Relaxed structures: R3m MoS2(0001) on F-43m InP(111)B

7 cells of MoS2(0001) on 4 of InP(111)B, with [1-540] along [10-1]; the film is strained by −1.0% and −1.0% in the plane and +0.9% along its normal. The learned potential PET-MAD placed the film on the substrate, for up to three pairs of terminations. DFT then relaxed up to 6 Å on each side of the interface, with the rest of the substrate held and the rest of the film rigid, and the same atoms of each slab alone.

The interface (28 In, 28 Mo, 28 P and 56 S atoms), relaxed in r2SCAN+rVV10:
140
Lattice="8.3241 0 0 -4.162 7.2089 0 0 0 60.48" pbc="T T F"
In 4.173 2.575 7.193
In -2.222 5.916 7.192
In 2.248 5.921 7.191
P 0.015 0.289 7.309
P -1.818 3.456 7.308
P 1.844 3.461 7.305
P 0.013 7.205 7.376
In 0.009 0.018 9.896
In -2.058 3.595 9.896
In 2.071 3.595 9.894
In 0.01 7.208 9.986
P 2.083 1.206 10.784
P 6.259 1.204 10.785
P 0.007 4.796 10.784
P 4.169 4.805 10.765
In 2.081 1.202 13.325
In 6.243 1.202 13.325
In 0 4.806 13.325
In 4.162 4.806 13.325
P 0 2.403 14.174
P 4.162 2.403 14.174
P -2.081 6.007 14.174
P 2.081 6.007 14.174
In 0 2.403 16.723
In 4.162 2.403 16.723
In -2.081 6.007 16.723
In 2.081 6.007 16.723
P 0 0 17.573
P 4.162 0 17.573
P -2.081 3.604 17.573
P 2.081 3.604 17.573
In 0 0 20.121
In 4.162 0 20.121
In -2.081 3.604 20.121
In 2.081 3.604 20.121
P 2.081 1.202 20.971
P 6.243 1.202 20.971
P 0 4.806 20.971
P 4.162 4.806 20.971
In 2.081 1.202 23.52
In 6.243 1.202 23.52
In 0 4.806 23.52
In 4.162 4.806 23.52
P 4.163 2.396 24.305
P -2.075 6.011 24.305
P 2.075 6.01 24.299
P -0.001 2.404 24.562
In 4.159 2.225 26.825
In -1.933 6.104 26.825
In 1.919 6.095 26.818
In -0.02 2.412 27.262
P 2.198 3.67 27.761
P 6.102 3.689 27.777
P 4.154 7.073 27.759
P 4.162 -0.001 28.026
In 4.136 4.82 29
S 0.604 0.728 31.565
S 3.57 1.748 31.556
S 6.549 2.768 31.566
S 1.181 3.809 31.566
S 4.165 4.838 31.63
S -1.185 5.867 31.556
S 1.787 6.898 31.556
Mo 4.166 0.032 33.123
Mo 7.143 1.057 33.136
Mo 1.79 2.097 33.135
Mo 4.769 3.099 33.141
Mo -0.596 4.149 33.136
Mo 2.359 5.184 33.141
Mo -2.954 6.229 33.141
S 0.602 0.725 34.704
S 3.571 1.74 34.699
S 6.547 2.771 34.704
S 1.185 3.808 34.704
S 4.166 4.838 34.694
S -1.18 5.872 34.699
S 1.78 6.901 34.699
S 2.382 0.379 37.807
S 5.355 1.409 37.807
S 0.003 2.439 37.807
S 2.976 3.468 37.807
S -2.375 4.498 37.807
S 0.598 5.528 37.807
S 3.571 6.558 37.807
Mo 0.599 0.723 39.37
Mo 3.572 1.752 39.37
Mo 6.545 2.782 39.37
Mo 1.194 3.812 39.37
Mo 4.167 4.842 39.37
Mo -1.185 5.872 39.37
Mo 1.788 6.902 39.37
S 2.383 0.379 40.933
S 5.356 1.409 40.933
S 0.005 2.439 40.933
S 2.978 3.469 40.933
S -2.374 4.499 40.933
S 0.599 5.529 40.933
S 3.572 6.558 40.933
S 4.165 0.036 44.063
S 7.138 1.065 44.063
S 1.787 2.095 44.063
S 4.76 3.125 44.063
S -0.591 4.155 44.063
S 2.382 5.185 44.063
S -2.969 6.215 44.063
Mo 2.383 0.379 45.626
Mo 5.356 1.409 45.626
Mo 0.004 2.439 45.626
Mo 2.977 3.469 45.626
Mo -2.374 4.499 45.626
Mo 0.599 5.528 45.626
Mo 3.572 6.558 45.626
S 4.167 0.036 47.188
S 7.14 1.066 47.188
S 1.788 2.096 47.188
S 4.761 3.126 47.188
S -0.59 4.155 47.188
S 2.383 5.185 47.188
S -2.968 6.215 47.188
S 0.588 0.719 50.224
S 3.561 1.748 50.224
S 6.534 2.778 50.224
S 1.183 3.808 50.224
S 4.156 4.838 50.224
S -1.196 5.868 50.224
S 1.777 6.898 50.224
Mo 4.158 0.031 51.785
Mo 7.131 1.061 51.785
Mo 1.779 2.091 51.785
Mo 4.752 3.121 51.785
Mo -0.599 4.151 51.785
Mo 2.374 5.18 51.785
Mo -2.977 6.21 51.785
S 0.59 0.719 53.348
S 3.563 1.748 53.348
S 6.536 2.778 53.348
S 1.185 3.808 53.348
S 4.158 4.838 53.348
S -1.194 5.868 53.348
S 1.779 6.897 53.348

The strained slab of R3m MoS2(0001) alone (28 Mo and 56 S atoms), relaxed in r2SCAN+rVV10:
84
Lattice="8.3241 0 0 -4.162 7.2089 0 0 0 35.84" pbc="T T F"
S 0.599 0.722 7.066
S 3.573 1.752 7.066
S 6.546 2.782 7.066
S 1.195 3.812 7.066
S 4.167 4.842 7.066
S -1.184 5.872 7.066
S 1.789 6.901 7.065
Mo 4.166 0.035 8.628
Mo 7.138 1.065 8.627
Mo 1.787 2.094 8.627
Mo 4.761 3.124 8.627
Mo -0.59 4.154 8.627
Mo 2.382 5.184 8.628
Mo -2.969 6.214 8.627
S 0.599 0.722 10.188
S 3.571 1.753 10.188
S 6.545 2.782 10.188
S 1.193 3.811 10.189
S 4.166 4.842 10.188
S -1.185 5.871 10.188
S 1.788 6.902 10.189
S 2.385 0.383 13.234
S 5.357 1.413 13.234
S 0.006 2.443 13.234
S 2.979 3.472 13.234
S -2.372 4.502 13.234
S 0.601 5.532 13.234
S 3.574 6.562 13.234
Mo 0.602 0.727 14.797
Mo 3.575 1.756 14.797
Mo 6.547 2.786 14.797
Mo 1.196 3.816 14.797
Mo 4.169 4.846 14.797
Mo -1.182 5.876 14.797
Mo 1.791 6.905 14.797
S 2.386 0.383 16.359
S 5.359 1.413 16.359
S 0.007 2.443 16.359
S 2.98 3.473 16.359
S -2.371 4.503 16.359
S 0.602 5.532 16.359
S 3.575 6.562 16.359
S 4.168 0.04 19.49
S 7.141 1.069 19.49
S 1.79 2.099 19.49
S 4.763 3.129 19.49
S -0.588 4.159 19.49
S 2.384 5.189 19.49
S -2.967 6.219 19.49
Mo 2.385 0.383 21.053
Mo 5.358 1.413 21.053
Mo 0.007 2.443 21.053
Mo 2.98 3.473 21.053
Mo -2.371 4.503 21.053
Mo 0.602 5.532 21.053
Mo 3.575 6.562 21.053
S 4.169 0.04 22.615
S 7.142 1.07 22.615
S 1.791 2.1 22.615
S 4.764 3.13 22.615
S -0.587 4.159 22.615
S 2.386 5.189 22.615
S -2.965 6.219 22.615
S 0.591 0.723 25.651
S 3.564 1.752 25.651
S 6.537 2.782 25.651
S 1.185 3.812 25.651
S 4.158 4.842 25.651
S -1.193 5.872 25.651
S 1.78 6.902 25.651
Mo 4.16 0.035 27.212
Mo 7.133 1.065 27.212
Mo 1.782 2.095 27.212
Mo 4.755 3.125 27.212
Mo -0.596 4.154 27.212
Mo 2.377 5.184 27.212
Mo -2.975 6.214 27.212
S 0.593 0.723 28.775
S 3.566 1.752 28.775
S 6.539 2.782 28.775
S 1.187 3.812 28.775
S 4.16 4.842 28.775
S -1.191 5.872 28.775
S 1.782 6.902 28.775

The interface (28 In, 28 Mo, 28 P and 56 S atoms), relaxed in r2SCAN+rVV10:
140
Lattice="8.3241 0 0 -4.162 7.2089 0 0 0 60.48" pbc="T T F"
P -2.079 6.01 6.628
In -2.077 3.839 8.196
In -3.952 7.098 8.202
In -0.203 7.091 8.203
P 6.247 1.202 8.785
In 2.088 3.614 9.087
P 2.087 1.191 9.376
P -0.014 4.817 9.376
P 4.189 4.822 9.377
In 6.242 1.203 11.565
In 2.081 1.203 11.902
In 0.002 4.806 11.901
In 4.161 4.806 11.903
P 0 2.403 12.662
P 4.162 2.403 12.662
P -2.081 6.007 12.662
P 2.081 6.007 12.662
In 0 2.403 15.211
In 4.162 2.403 15.211
In -2.081 6.007 15.211
In 2.081 6.007 15.211
P 0 0 16.06
P 4.162 0 16.06
P -2.081 3.604 16.06
P 2.081 3.604 16.06
In 0 0 18.609
In 4.162 0 18.609
In -2.081 3.604 18.609
In 2.081 3.604 18.609
P 2.081 1.202 19.458
P 6.243 1.202 19.458
P 0 4.806 19.458
P 4.162 4.806 19.458
In 2.081 1.202 22.007
In 6.243 1.202 22.007
In 0 4.806 22.007
In 4.162 4.806 22.007
P 0 2.403 22.857
P 4.162 2.403 22.857
P -2.081 6.007 22.857
P 2.081 6.007 22.857
In -0.007 2.436 25.435
In 4.157 2.457 25.413
In -2.106 5.995 25.393
In 2.113 5.975 25.398
P 0.01 7.201 26.115
P 4.161 7.198 26.242
P -2.092 3.644 26.343
P 2.086 3.624 26.372
In 4.197 0.57 28.534
In 4.16 7.107 28.797
In -1.586 3.602 28.917
In 1.611 3.506 28.971
P 6.31 1.183 29.647
P 2.07 1.078 29.67
P 4.18 4.675 29.838
S 4.19 4.927 32.082
S -1.141 5.971 32.148
S 0.601 0.856 32.183
S 3.596 1.859 32.163
S 6.587 2.886 32.204
S 1.211 3.915 32.184
S 1.826 7.012 32.179
Mo 4.199 0.146 33.719
Mo 1.819 2.197 33.739
Mo 4.792 3.233 33.728
Mo 2.413 5.286 33.73
Mo -2.939 6.328 33.693
Mo 7.158 1.167 33.768
Mo -0.561 4.268 33.758
S 0.636 0.813 35.302
S 3.606 1.859 35.297
S 6.564 2.895 35.32
S 1.233 3.919 35.307
S 4.206 4.959 35.267
S -1.17 5.997 35.287
S 1.803 6.992 35.31
S 2.413 0.492 38.407
S 5.385 1.522 38.407
S 0.034 2.552 38.407
S 3.007 3.581 38.407
S -2.344 4.611 38.407
S 0.629 5.641 38.407
S 3.602 6.671 38.407
Mo 0.63 0.836 39.969
Mo 3.603 1.865 39.969
Mo 6.576 2.895 39.969
Mo 1.224 3.925 39.969
Mo 4.197 4.955 39.969
Mo -1.154 5.985 39.969
Mo 1.819 7.015 39.969
S 2.414 0.492 41.532
S 5.387 1.522 41.532
S 0.035 2.552 41.532
S 3.008 3.582 41.532
S -2.343 4.612 41.532
S 0.63 5.641 41.532
S 3.603 6.671 41.532
S 4.196 0.149 44.662
S 7.169 1.179 44.662
S 1.818 2.208 44.662
S 4.791 3.238 44.662
S -0.56 4.268 44.662
S 2.413 5.298 44.662
S -2.938 6.328 44.662
Mo 2.414 0.492 46.225
Mo 5.386 1.522 46.225
Mo 0.035 2.552 46.225
Mo 3.008 3.582 46.225
Mo -2.343 4.612 46.225
Mo 0.63 5.641 46.225
Mo 3.603 6.671 46.225
S 4.198 0.149 47.788
S 7.17 1.179 47.788
S 1.819 2.209 47.788
S 4.792 3.239 47.788
S -0.559 4.268 47.788
S 2.414 5.298 47.788
S -2.937 6.328 47.788
S 0.619 0.832 50.824
S 3.592 1.862 50.824
S 6.565 2.891 50.824
S 1.214 3.921 50.824
S 4.186 4.951 50.824
S -1.165 5.981 50.824
S 1.808 7.011 50.824
Mo 4.189 0.144 52.385
Mo 7.161 1.174 52.385
Mo 1.81 2.204 52.385
Mo 4.783 3.234 52.385
Mo -0.568 4.263 52.385
Mo 2.405 5.293 52.385
Mo -2.946 6.323 52.385
S 0.621 0.832 53.947
S 3.594 1.861 53.947
S 6.567 2.891 53.947
S 1.215 3.921 53.947
S 4.188 4.951 53.947
S -1.163 5.981 53.947
S 1.81 7.011 53.947
